Relaxed structures from a DFT study of a Si dangling bond (backed by two Ge and one Si) near the interface of HfO2/SiO2 on Si0.75Ge0.25(001) strained to Si

They can include metastable forms and reference structures, such as a clean host or a free molecule. Learned potentials proposed many of the starting structures, and made any amorphous part.

A reaction's end (Ge22H7Hf33NO130Si100), relaxed in r2SCAN:
293
Lattice="10.8885 0 0 0 10.8885 0 1.0626 -0.3853 38.1647" pbc="T T T"
O 2.694 8.356 0.033
O 2.726 2.817 0.099
O 8.32 8.082 0.148
Si 1.547 1.717 0.348
Si 3.994 3.846 0.263
Si 1.832 6.924 0.263
Si 9.466 9.241 0.262
Si 3.934 9.348 0.316
Si 7.171 6.963 0.404
Si 7.378 1.708 0.545
Si 8.988 3.449 0.567
H 10.66 5.342 0.783
Ge 2.794 0.069 1.596
Si 0.219 8.14 1.579
Ge 5.516 8.145 1.607
Si 8.434 -0.013 1.679
Si 5.584 2.729 1.655
Si 3.003 5.492 1.665
Ge 10.873 2.675 1.794
Ge 8.215 5.356 1.769
Si 4.221 1.366 3.011
Ge 1.493 4.168 3.017
Si 9.735 6.787 3.003
Si 1.472 9.533 3.018
Ge 6.931 9.558 2.994
Si 4.277 6.786 3.12
Si 9.683 1.241 3.216
Si 6.838 4.054 3.169
Si 5.551 0.009 4.407
Ge 2.851 2.717 4.413
Ge 8.315 8.126 4.391
Si 2.862 8.187 4.39
Si 8.283 2.687 4.458
Si 0.136 5.479 4.45
Si 5.578 5.451 4.538
Si 0.195 10.821 4.517
Si 6.916 1.338 5.782
Si 4.191 4.089 5.819
Si 9.675 4.073 5.806
Si 1.511 6.829 5.765
Si 4.226 9.522 5.804
Si 9.674 9.488 5.803
Si 1.517 1.347 5.852
Si 6.969 6.796 5.863
Si 2.907 0.019 7.197
Ge 8.3 -0.019 7.166
Ge 5.552 2.695 7.167
Si 11.035 2.718 7.197
Si 8.351 5.446 7.2
Ge 2.845 5.47 7.189
Ge 11.013 8.118 7.188
Si 5.597 8.173 7.2
Si 4.238 1.351 8.612
Si 9.679 1.35 8.555
Si 1.488 4.09 8.577
Ge 6.942 4.094 8.565
Si 4.258 6.801 8.576
Si 9.67 6.776 8.623
Ge 1.511 9.54 8.565
Si 6.955 9.515 8.59
Si 10.985 -0.017 9.933
Si 2.898 2.778 9.924
Si 5.64 0.012 9.959
Ge 8.304 2.68 9.976
Si 5.581 5.449 9.967
Si 11.044 5.432 9.978
Ge 2.908 8.159 9.982
Si 8.313 8.166 9.966
Si 1.505 1.376 11.152
Si 9.652 4.094 11.308
Si 6.937 6.811 11.309
Si 4.323 9.545 11.311
Si 6.953 1.325 11.423
Si 4.262 4.096 11.38
Si 1.512 6.791 11.354
Si 9.648 9.527 11.376
Ge 2.912 0.092 12.53
Ge 11.013 2.642 12.565
Si 2.934 5.519 12.724
Ge 8.288 5.46 12.714
Si 11.053 8.17 12.705
Si 8.294 -0.039 12.822
Si 5.616 2.716 12.785
Ge 5.639 8.176 12.768
Ge 1.523 4.054 13.902
Si 1.604 9.583 13.902
Si 4.246 1.312 14.095
Si 9.731 1.302 14.088
Si 9.703 6.834 14.094
Si 6.943 4.086 14.182
Si 4.197 6.894 14.206
Ge 6.994 9.507 14.371
Si 2.608 2.491 15.248
Si 10.883 5.2 15.246
Si 0.512 0.169 15.329
Si 8.678 2.957 15.335
Si 3.222 8.753 15.371
Si 5.015 10.401 15.422
Si 5.805 5.747 15.466
Si 8.219 7.819 15.643
O 1.532 1.371 15.772
O 9.781 4.092 15.817
O 7.03 6.736 15.909
H 0.768 5.813 16.346
O 3.058 3.3 16.583
O 8.151 2.183 16.676
O 11.16 10.238 16.737
H 5.25 -0.056 16.831
O 2.444 8.632 16.844
O 5.082 5.403 16.887
O 8.876 8.061 17.135
Si 1.251 9.351 17.701
Si 2.59 3.369 18.129
O 6.472 3.562 18.065
Si 7.85 2.716 18.172
O 1.063 3.96 18.236
O 10.016 5.895 18.168
Si 5.301 4.653 18.292
Si 9.767 7.484 18.37
O 11.198 8.237 18.4
O 2.688 1.885 18.737
O 9.226 3.451 18.666
O 3.819 4.206 18.812
Si 10.5 4.477 18.811
O 1.946 10.25 18.856
O 7.435 1.5 19.127
O 5.938 5.589 19.454
Si 2.068 0.749 19.686
O 8.987 7.728 19.801
O 0.574 1.287 20.052
O 6.679 10.067 20.14
Si 7.54 0.545 20.409
O 10.739 4.731 20.38
O 9.137 0.262 20.587
O 2.935 0.567 21.034
Si 6.402 5.195 20.959
Si 10.395 1.037 21.211
O 7.848 4.538 21.222
Si 9.207 7.993 21.388
Hf 6.016 8.8 21.472
O 5.305 4.157 21.591
O 6.405 6.665 21.668
O 10.385 8.953 21.731
O 7.091 1.212 21.802
O 3.271 5.758 21.815
Hf 9.729 4.465 21.985
O 4.163 8.233 22.035
O 10.039 2.42 22.058
O 9.34 6.583 22.242
O 7.873 8.578 22.223
O 2.872 3.142 22.318
Si 3.908 4.366 22.342
O 1.565 7.696 22.303
O 11.045 0.28 22.492
Si 3.029 7.185 22.521
O 5.399 10.286 22.728
Hf 3.17 1.032 22.94
O 11.311 4.817 23.295
Hf 0.708 9.236 23.274
O 2.598 9.955 23.444
Hf 7.602 6.642 23.492
Hf 6.596 0.853 23.687
O 4.925 1.967 23.734
O 1.608 1.812 23.881
O 3.86 4.602 24
O 6.49 5.01 23.964
Hf 10.453 1.54 24.113
O 8.88 4.869 24.108
O 8.427 1.985 24.159
O 3.365 7.209 24.197
O 5.898 7.621 24.192
Hf 1.864 3.828 24.319
Hf 4.455 9.196 24.275
O 11.484 7.831 24.811
Hf 10.456 6.035 24.882
O 8.76 7.462 24.936
O 10.657 10.602 24.887
O 6.242 10.15 25.039
Hf 5.06 5.925 25.128
O 3.738 0.341 25.199
Hf 7.525 3.61 25.16
O 11.022 3.079 25.407
O 1.405 5.483 25.615
O 6.602 1.674 25.697
Hf 4.564 2.206 25.867
O 2.739 3.015 26.046
O 5.612 4.016 26.078
Hf 2.176 7.322 26.16
O 3.736 8.777 26.179
O 6.734 6.271 26.461
O 3.785 6.031 26.654
O 8.629 9.779 26.672
O 9.821 6.004 26.76
Hf 6.843 -0.233 26.9
Hf 8.331 7.592 26.925
Hf 10.547 10.427 26.942
O 1.478 0.783 26.992
O 1.302 9.124 27.016
Hf 3.041 10.481 27.043
O 8.026 3.759 27.051
O 9.951 1.461 27.179
Hf 0.966 2.723 27.304
O 4.714 0.896 27.495
O 6.525 8.813 27.677
Hf 6.542 4.92 28.032
O 1.97 6.909 28.222
O 10 7.952 28.174
O 7.298 1.146 28.33
O 10.418 3.924 28.354
Hf 8.909 2.502 28.525
O 2.272 3.795 28.465
O 4.938 3.676 28.595
Hf 3.41 5.476 28.634
O 8.051 6.179 28.695
Hf 9.985 5.865 28.905
O 5.263 6.392 28.985
O 2.78 9.743 29.006
O 10.644 10.342 29.025
Hf 0.857 8.519 29.133
Hf 5.639 1.897 29.349
O 0.95 1.875 29.492
Hf 5.833 8.324 29.508
O 7.328 3.473 29.551
O 5.462 10.495 29.779
O 3.768 1.523 30.035
Hf 2.385 2.974 30.348
O 11.095 6.945 30.272
O 9.302 1.881 30.423
O 2.945 5.113 30.518
O 7.453 8.221 30.493
Hf 3.656 10.385 30.629
Hf 10.929 0.497 30.736
O 9.568 4.668 30.9
O 4.441 8.473 30.961
O 0.933 9.374 31.042
O 5.881 2.517 31.396
Hf 7.961 3.242 31.542
O 1.977 0.884 31.737
O 1.083 3.701 31.8
Si 10.604 4.509 32.12
Si 7.767 8.429 32.064
O 3.531 3.394 32.217
O 7.12 4.932 32.212
Hf 11.216 7.88 32.309
O 9.922 0.112 32.444
O 2.443 7.222 32.355
O 9.224 7.88 32.371
O 7.499 9.976 32.426
Hf 2.538 5.2 32.586
Si 4.861 2.622 32.673
O 7.84 1.717 32.79
O 11.265 5.821 32.784
O 3.271 9.856 32.764
O 6.551 7.608 32.866
O 4.292 1.139 33.045
Hf 4.138 7.965 33.002
Si 8.441 0.255 33.072
Si 2.789 0.478 33.112
O 4.79 5.961 33.066
O 9.792 3.587 33.224
Si 6.436 5.956 33.221
O 5.448 3.337 34.02
O 11.296 8.68 34.128
O 1.956 0.736 34.439
O 2.534 5.288 34.534
O 7.28 5.864 34.617
O 8.275 0.04 34.691
Si 10.005 3.393 34.882
O 3.518 7.762 34.865
O 11.541 2.855 35.217
O 8.81 2.463 35.412
O 9.402 7.403 35.433
O 3.492 2.513 35.486
Si 5.121 2.776 35.537
O 9.694 4.866 35.463
Si 2.66 6.551 35.538
O 6.199 1.541 35.629
Si 1.973 1.9 35.576
Si 8.556 6.037 35.619
Si 10.88 8.111 35.573
Si 7.807 1.206 35.708
O 1.134 7.011 35.966
O 5.448 3.722 36.824
O 10.852 9.171 36.832
O 3.312 6 36.893
O 1.849 1.214 37.037
O 7.885 5.962 37.094
O 8.08 0.729 37.218
H 5.603 9.484 37.224
H 10.479 3.386 37.358
H 11.694 5.533 37.402
H 1.806 4.299 37.79
N 1.41 5.166 38.137

A reaction's end (Ge22H7Hf33NO130Si100), relaxed in r2SCAN:
293
Lattice="10.8885 0 0 0 10.8885 0 1.0626 -0.3853 38.1647" pbc="T T T"
O 2.786 2.809 0.081
H 9.99 6.337 0.121
Si 4.018 3.877 0.208
O 8.24 8.222 0.151
Si 9.454 9.307 0.2
Si 1.553 1.771 0.307
Si 1.99 7.124 0.293
Si 4.056 9.441 0.282
Si 7.18 7.015 0.383
Si 7.43 1.776 0.496
Si 9.039 3.552 0.481
Ge 2.791 0.091 1.544
Si 0.234 8.194 1.522
Si 5.624 2.783 1.611
Si 3.045 5.538 1.617
Ge 5.555 8.201 1.622
Si 8.488 0.07 1.655
Ge 10.902 2.779 1.738
Ge 8.25 5.409 1.748
Si 4.252 1.397 2.949
Ge 1.52 4.239 2.971
Si 9.783 6.816 2.966
Si 1.491 9.567 2.991
Ge 6.99 9.624 2.972
Si 6.868 4.101 3.14
Si 4.3 6.831 3.105
Si 9.73 1.329 3.179
Si 5.582 0.058 4.373
Si 8.31 2.74 4.436
Ge 2.889 2.766 4.353
Si 0.175 5.528 4.431
Si 2.883 8.227 4.372
Ge 8.373 8.18 4.354
Si 0.226 -0.004 4.481
Si 5.612 5.497 4.514
Si 1.557 1.401 5.814
Si 6.942 1.387 5.756
Si 4.22 4.13 5.785
Si 9.705 4.121 5.782
Si 7.011 6.849 5.826
Si 1.537 6.876 5.755
Si 9.71 9.547 5.777
Si 4.257 9.569 5.774
Ge 8.323 0.025 7.142
Ge 5.576 2.74 7.144
Si 2.936 0.066 7.168
Si 11.064 2.759 7.168
Ge 2.873 5.506 7.166
Si 8.38 5.494 7.175
Si 5.628 8.214 7.169
Ge 11.039 8.171 7.17
Si 9.706 1.391 8.531
Ge 6.969 4.138 8.542
Ge 1.541 9.587 8.545
Si 4.264 1.391 8.591
Si 1.513 4.128 8.555
Si 4.288 6.839 8.55
Si 9.695 6.821 8.602
Si 6.979 9.554 8.567
Si 5.661 0.046 9.938
Si 11.008 0.021 9.915
Si 2.919 2.813 9.905
Si 5.604 5.487 9.949
Si 8.332 8.202 9.949
Ge 8.328 2.719 9.955
Si 11.066 5.468 9.956
Ge 2.934 8.194 9.96
Si 1.525 1.413 11.137
Si 9.674 4.13 11.291
Si 1.535 6.823 11.334
Si 6.959 6.845 11.295
Si 4.346 9.577 11.295
Si 6.974 1.358 11.403
Si 4.282 4.13 11.363
Si 9.668 9.56 11.358
Ge 2.93 0.121 12.514
Ge 11.03 2.674 12.554
Si 2.95 5.547 12.711
Ge 8.306 5.488 12.703
Si 11.069 8.195 12.688
Si 8.309 -0.01 12.806
Si 5.633 2.745 12.769
Ge 5.656 8.203 12.758
Ge 1.54 4.083 13.896
Si 1.621 9.607 13.882
Si 4.261 1.34 14.082
Si 9.746 1.328 14.074
Si 9.72 6.859 14.086
Si 6.96 4.11 14.171
Si 4.214 6.917 14.197
Ge 7.012 9.534 14.362
Si 2.619 2.51 15.242
Si 10.895 5.222 15.243
Si 0.522 0.183 15.312
Si 8.688 2.974 15.332
Si 3.234 8.775 15.359
Si 5.028 10.427 15.409
Si 5.817 5.762 15.462
Si 8.233 7.839 15.64
O 1.544 1.385 15.751
O 9.792 4.111 15.805
O 7.039 6.76 15.892
H 0.775 5.832 16.347
O 3.057 3.304 16.587
O 8.158 2.192 16.666
O 11.167 10.248 16.716
H 5.262 -0.025 16.816
O 2.448 8.646 16.825
O 5.105 5.406 16.886
O 8.883 8.067 17.135
Si 1.255 9.362 17.688
Si 2.586 3.374 18.135
O 6.461 3.538 18.059
Si 7.849 2.707 18.171
O 1.059 3.966 18.236
O 10.025 5.9 18.171
Si 5.307 4.646 18.291
Si 9.773 7.489 18.374
O 11.202 8.248 18.387
O 9.219 3.458 18.655
O 2.681 1.894 18.752
O 3.818 4.215 18.805
Si 10.495 4.478 18.819
O 1.953 10.26 18.838
O 7.449 1.485 19.125
O 5.949 5.567 19.459
Si 2.066 0.747 19.694
O 8.992 7.726 19.803
O 0.565 1.267 20.059
O 6.67 10.053 20.144
Si 7.534 0.53 20.416
O 10.728 4.717 20.388
O 9.13 0.241 20.599
O 2.931 0.55 21.038
Si 6.396 5.17 20.971
Si 10.39 1.014 21.224
O 7.84 4.507 21.232
Si 9.197 7.973 21.398
Hf 6.007 8.78 21.477
O 5.293 4.135 21.596
O 6.398 6.641 21.678
O 10.376 8.928 21.746
O 7.078 1.194 21.807
O 3.26 5.731 21.826
Hf 9.721 4.443 22.001
O 4.159 8.203 22.049
O 10.033 2.397 22.069
O 9.322 6.559 22.244
O 7.863 8.559 22.229
O 2.864 3.114 22.329
O 1.559 7.671 22.31
Si 3.898 4.339 22.355
O 11.042 0.255 22.501
Si 3.022 7.157 22.535
O 5.396 10.255 22.738
Hf 3.158 1.006 22.953
O 11.302 4.789 23.311
Hf 0.699 9.205 23.289
O 2.589 9.927 23.449
Hf 7.589 6.614 23.507
Hf 6.587 0.825 23.698
O 4.913 1.934 23.747
O 1.598 1.785 23.894
O 3.849 4.574 24.012
O 6.481 4.981 23.979
Hf 10.443 1.511 24.127
O 8.87 4.838 24.115
O 8.417 1.954 24.169
O 3.354 7.179 24.209
O 5.889 7.588 24.213
Hf 1.856 3.799 24.337
Hf 4.446 9.166 24.288
O 11.473 7.793 24.82
Hf 10.44 5.999 24.907
O 10.641 10.57 24.895
O 8.747 7.424 24.956
O 6.23 10.12 25.05
O 3.725 0.307 25.209
Hf 7.513 3.578 25.179
Hf 5.051 5.891 25.151
O 11.01 3.047 25.422
O 1.392 5.448 25.635
O 6.591 1.64 25.709
Hf 4.553 2.167 25.886
O 2.728 2.979 26.06
O 5.598 3.978 26.088
Hf 2.167 7.285 26.174
O 3.724 8.743 26.19
O 6.723 6.226 26.482
O 3.772 5.993 26.674
O 8.611 9.74 26.692
O 9.8 5.956 26.781
Hf 8.312 7.553 26.949
Hf 6.822 10.611 26.919
O 1.462 0.746 26.998
O 1.283 9.085 27.024
Hf 10.529 10.393 26.953
O 8.011 3.717 27.07
Hf 3.024 10.444 27.057
O 9.936 1.425 27.194
Hf 0.949 2.684 27.323
O 4.702 0.847 27.507
O 6.501 8.767 27.692
Hf 6.53 4.873 28.057
O 1.962 6.874 28.238
O 9.979 7.904 28.19
O 7.28 1.102 28.349
O 10.402 3.877 28.376
O 2.257 3.755 28.483
Hf 8.891 2.456 28.555
O 4.926 3.623 28.606
Hf 3.39 5.438 28.66
O 8.028 6.142 28.721
Hf 9.957 5.809 28.929
O 5.246 6.336 29.005
O 2.759 9.701 29.015
O 10.63 10.3 29.031
Hf 0.836 8.475 29.137
Hf 5.623 1.857 29.369
O 0.941 1.824 29.507
Hf 5.801 8.277 29.528
O 7.327 3.441 29.578
O 5.438 10.429 29.794
O 3.754 1.469 30.055
O 11.073 6.892 30.276
O 9.291 1.828 30.441
Hf 2.368 2.926 30.365
O 2.927 5.067 30.548
O 7.43 8.217 30.498
Hf 3.64 10.319 30.643
Hf 10.914 0.444 30.752
O 9.555 4.604 30.937
O 4.395 8.396 30.98
O 0.904 9.309 31.047
O 5.87 2.48 31.392
Hf 7.97 3.199 31.594
O 1.964 0.811 31.768
O 1.071 3.641 31.812
Si 7.718 8.361 32.08
O 3.508 3.328 32.24
Si 10.576 4.415 32.178
O 7.094 4.88 32.271
Hf 11.154 7.802 32.288
O 9.883 0.039 32.426
O 2.381 7.163 32.405
O 9.155 7.755 32.372
O 7.472 9.892 32.512
Hf 2.504 5.129 32.619
Si 4.851 2.561 32.663
O 7.792 1.642 32.795
O 11.249 5.752 32.794
O 6.459 7.545 32.825
O 3.272 9.781 32.782
O 4.299 1.069 33.029
Si 8.423 0.197 33.091
Si 2.799 0.402 33.124
O 4.701 5.884 33.063
Hf 4.065 7.895 33.052
Si 6.344 5.905 33.224
O 9.778 3.488 33.262
O 5.462 3.286 33.994
O 11.168 8.742 34.05
O 2.037 0.58 34.5
O 2.461 5.172 34.596
O 8.31 0.034 34.72
O 7.07 5.925 34.684
O 3.433 7.609 34.937
O 11.613 2.75 34.955
Si 10.044 3.423 35.038
O 9.545 4.994 35.165
O 9.217 7.529 35.398
Si 1.997 1.857 35.501
O 3.521 2.458 35.454
O 8.78 2.495 35.458
Si 5.135 2.752 35.512
Si 8.441 6.109 35.541
Si 10.732 8.165 35.479
Si 2.447 6.464 35.558
Si 7.825 1.212 35.712
O 6.209 1.526 35.662
O 11.802 6.978 35.785
O 5.435 3.758 36.769
O 10.824 9.197 36.767
O 1.816 1.298 37.02
N 10.643 3.748 37.018
H 11.657 3.697 37.008
H 10.478 4.749 37.039
O 2.791 5.926 37.066
O 7.942 5.955 37.091
O 8.101 0.712 37.223
H 5.784 9.647 37.258
H 11.291 6.2 37.624
O 4.017 7.955 37.948

A reaction's end (Ge22H7Hf33NO130Si100), relaxed in r2SCAN:
293
Lattice="10.8885 0 0 0 10.8885 0 1.0626 -0.3853 38.1647" pbc="T T T"
O 2.762 2.81 0.079
O 8.335 8.083 0.124
Si 4.022 3.847 0.238
Si 9.453 9.269 0.218
Si 1.56 1.738 0.335
Si 2.073 7.136 0.29
Si 4.112 9.47 0.333
Si 9.175 3.598 0.392
H 10.756 5.698 0.431
Si 7.179 6.977 0.41
Si 7.477 1.819 0.55
Si 0.243 8.149 1.502
Si 8.448 0.02 1.648
Ge 2.804 0.079 1.577
Si 5.611 2.724 1.629
Si 3.058 5.515 1.638
Ge 8.222 5.342 1.724
Ge 5.58 8.184 1.652
Ge 10.889 2.702 1.764
Si 9.761 6.768 2.943
Si 4.242 1.38 2.99
Ge 1.513 4.191 2.973
Si 1.503 9.52 2.988
Ge 7 9.589 3.01
Si 6.861 4.05 3.137
Si 4.319 6.8 3.122
Si 9.714 1.255 3.181
Si 5.581 0.029 4.392
Ge 2.883 2.746 4.382
Si 8.311 2.694 4.429
Si 0.165 5.493 4.418
Ge 8.384 8.136 4.368
Si 2.891 8.19 4.381
Si 5.629 5.456 4.522
Si 0.226 10.833 4.481
Si 1.533 6.837 5.75
Si 1.55 1.363 5.818
Si 6.946 1.356 5.767
Si 4.226 4.104 5.799
Si 9.703 4.082 5.776
Si 7.018 6.81 5.837
Si 4.258 9.537 5.785
Si 9.718 9.504 5.788
Ge 8.329 -0.009 7.146
Si 2.936 0.036 7.174
Ge 5.581 2.709 7.153
Si 11.061 2.725 7.169
Ge 2.874 5.478 7.17
Si 8.386 5.454 7.18
Ge 11.047 8.132 7.178
Si 5.633 8.181 7.175
Si 9.706 1.361 8.536
Ge 6.972 4.107 8.55
Ge 1.544 9.556 8.55
Si 4.265 1.361 8.595
Si 1.514 4.096 8.555
Si 4.288 6.811 8.554
Si 9.699 6.785 8.606
Si 6.983 9.524 8.571
Si 5.665 0.018 9.941
Si 11.01 -0.008 9.917
Si 2.921 2.785 9.908
Ge 8.33 2.689 9.96
Si 11.07 5.437 9.96
Si 5.606 5.459 9.951
Ge 2.938 8.168 9.965
Si 8.337 8.172 9.95
Si 1.528 1.385 11.14
Si 9.676 4.102 11.294
Si 1.538 6.797 11.335
Si 6.96 6.819 11.296
Si 4.348 9.553 11.298
Si 6.976 1.332 11.407
Si 4.284 4.103 11.365
Si 9.671 9.534 11.36
Ge 2.933 0.098 12.517
Ge 11.033 2.648 12.554
Si 2.954 5.524 12.712
Ge 8.309 5.465 12.702
Si 11.073 8.172 12.69
Si 8.313 -0.035 12.808
Si 5.636 2.721 12.771
Ge 5.659 8.181 12.758
Ge 1.541 4.061 13.893
Si 1.622 9.586 13.887
Si 4.264 1.319 14.085
Si 9.747 1.307 14.076
Si 9.721 6.838 14.085
Si 6.961 4.09 14.171
Si 4.215 6.899 14.195
Ge 7.012 9.512 14.36
Si 2.62 2.493 15.24
Si 10.897 5.202 15.24
Si 0.525 0.167 15.313
Si 8.691 2.958 15.329
Si 3.236 8.757 15.362
Si 5.031 10.406 15.411
Si 5.819 5.747 15.457
Si 8.233 7.822 15.635
O 1.547 1.368 15.757
O 9.795 4.092 15.81
O 7.044 6.738 15.899
H 0.778 5.813 16.344
O 3.057 3.295 16.583
O 8.158 2.184 16.668
O 11.168 10.236 16.721
H 5.267 -0.05 16.819
O 2.454 8.635 16.834
O 5.097 5.399 16.88
O 8.883 8.062 17.131
Si 1.257 9.351 17.69
Si 2.586 3.368 18.127
O 6.467 3.545 18.061
Si 7.849 2.708 18.167
O 1.06 3.96 18.237
O 10.02 5.895 18.168
Si 5.303 4.645 18.285
Si 9.772 7.484 18.368
O 11.203 8.237 18.391
O 2.68 1.887 18.745
O 9.22 3.452 18.661
O 3.817 4.207 18.804
Si 10.496 4.475 18.812
O 1.947 10.251 18.846
O 7.442 1.49 19.124
O 5.938 5.574 19.453
Si 2.059 0.745 19.686
O 8.992 7.726 19.799
O 0.56 1.272 20.052
O 6.665 10.062 20.143
Si 7.528 0.538 20.412
O 10.727 4.723 20.383
O 9.124 0.249 20.601
O 2.922 0.559 21.036
Si 6.386 5.182 20.963
Si 10.385 1.026 21.217
O 7.831 4.525 21.233
Si 9.195 7.983 21.39
Hf 5.999 8.79 21.472
O 5.286 4.147 21.594
O 6.385 6.653 21.671
O 10.367 8.944 21.745
O 7.071 1.207 21.802
O 3.253 5.747 21.823
Hf 9.715 4.455 21.989
O 4.148 8.221 22.045
O 10.028 2.409 22.063
O 9.323 6.572 22.243
O 7.856 8.564 22.22
O 2.852 3.131 22.323
Si 3.89 4.354 22.349
O 1.549 7.685 22.311
O 11.041 0.272 22.497
Si 3.013 7.174 22.53
O 5.391 10.269 22.733
Hf 3.148 1.023 22.944
O 11.293 4.805 23.303
Hf 0.693 9.225 23.283
O 2.584 9.944 23.449
Hf 7.582 6.628 23.494
Hf 6.578 0.841 23.69
O 4.903 1.95 23.738
O 1.592 1.803 23.892
O 3.842 4.588 24.008
O 6.47 4.998 23.976
Hf 10.436 1.53 24.118
O 8.861 4.856 24.111
O 8.409 1.972 24.164
O 3.347 7.195 24.206
O 5.88 7.606 24.2
Hf 1.846 3.818 24.329
Hf 4.439 9.183 24.282
O 11.465 7.819 24.819
Hf 10.433 6.024 24.889
O 8.735 7.446 24.943
O 10.638 10.592 24.892
O 6.222 10.139 25.046
Hf 5.039 5.912 25.141
O 3.718 0.328 25.211
Hf 7.505 3.598 25.168
O 11.002 3.065 25.416
O 1.383 5.471 25.624
O 6.582 1.662 25.701
Hf 4.543 2.191 25.873
O 2.718 3.003 26.058
O 5.59 4.002 26.088
Hf 2.158 7.307 26.169
O 3.717 8.763 26.186
O 6.706 6.262 26.476
O 3.763 6.014 26.668
O 8.607 9.763 26.678
O 9.795 5.989 26.765
Hf 6.823 -0.25 26.908
Hf 8.305 7.577 26.936
Hf 10.525 10.413 26.946
O 1.457 0.768 27.003
O 1.282 9.111 27.024
O 8.001 3.748 27.06
Hf 3.022 10.467 27.054
O 9.928 1.446 27.186
Hf 0.944 2.708 27.314
O 4.692 0.884 27.505
O 6.501 8.805 27.7
Hf 6.515 4.907 28.044
O 1.947 6.894 28.23
O 9.977 7.937 28.179
O 7.271 1.128 28.342
O 10.394 3.908 28.356
Hf 8.883 2.488 28.53
O 2.245 3.784 28.48
O 4.909 3.664 28.609
Hf 3.384 5.463 28.653
O 8.026 6.165 28.702
Hf 9.959 5.848 28.909
O 5.233 6.38 29.001
O 2.769 9.717 29.017
O 10.621 10.327 29.03
Hf 0.835 8.505 29.134
Hf 5.606 1.879 29.356
O 0.927 1.859 29.502
Hf 5.789 8.315 29.53
O 7.303 3.458 29.557
O 5.425 10.476 29.802
O 3.736 1.503 30.047
O 11.073 6.93 30.274
O 9.284 1.873 30.427
Hf 2.357 2.959 30.36
O 2.914 5.102 30.543
O 7.404 8.199 30.515
Hf 10.899 0.482 30.742
Hf 3.621 10.361 30.654
O 9.543 4.664 30.889
O 4.413 8.457 31.012
O 0.916 9.355 31.043
O 5.849 2.501 31.392
Hf 7.934 3.228 31.548
O 1.948 0.857 31.748
O 1.054 3.683 31.811
Si 10.577 4.503 32.111
Si 7.724 8.392 32.086
O 3.499 3.369 32.237
O 7.072 4.915 32.21
Hf 11.175 7.862 32.298
O 9.884 0.083 32.439
O 2.406 7.201 32.398
O 9.182 7.83 32.366
O 7.467 9.934 32.467
Hf 2.515 5.176 32.618
Si 4.835 2.591 32.672
O 7.802 1.682 32.764
O 11.242 5.807 32.785
O 3.224 9.827 32.81
O 6.505 7.574 32.891
O 4.264 1.105 33.036
Si 8.408 0.23 33.084
Si 2.755 0.458 33.127
O 4.732 5.931 33.093
Hf 4.083 7.946 33.062
O 9.744 3.601 33.211
Si 6.382 5.921 33.231
O 5.44 3.301 34.011
O 11.217 8.704 34.097
O 1.926 0.729 34.451
O 2.465 5.236 34.586
O 7.212 5.819 34.634
O 8.25 0.044 34.706
Si 9.96 3.403 34.873
O 3.447 7.679 34.934
O 11.511 2.861 35.164
O 8.711 2.506 35.314
O 9.293 7.43 35.397
O 3.467 2.522 35.467
Si 5.101 2.765 35.533
O 9.656 4.884 35.463
Si 10.775 8.134 35.531
Si 1.944 1.915 35.563
Si 8.492 6.04 35.616
Si 2.507 6.512 35.574
Si 7.786 1.223 35.717
O 6.164 1.521 35.666
O 11.871 6.992 35.911
O 5.429 3.75 36.792
O 10.796 9.202 36.782
O 1.841 1.244 37.032
O 2.994 5.959 37.027
H 10.244 2.855 37.117
H 11.18 5.21 37.097
O 7.849 5.984 37.104
O 8.147 0.818 37.221
H 5.849 9.68 37.314
H 1.57 4.302 37.497
N 11.575 4.655 37.857
O 4.054 8.008 37.981
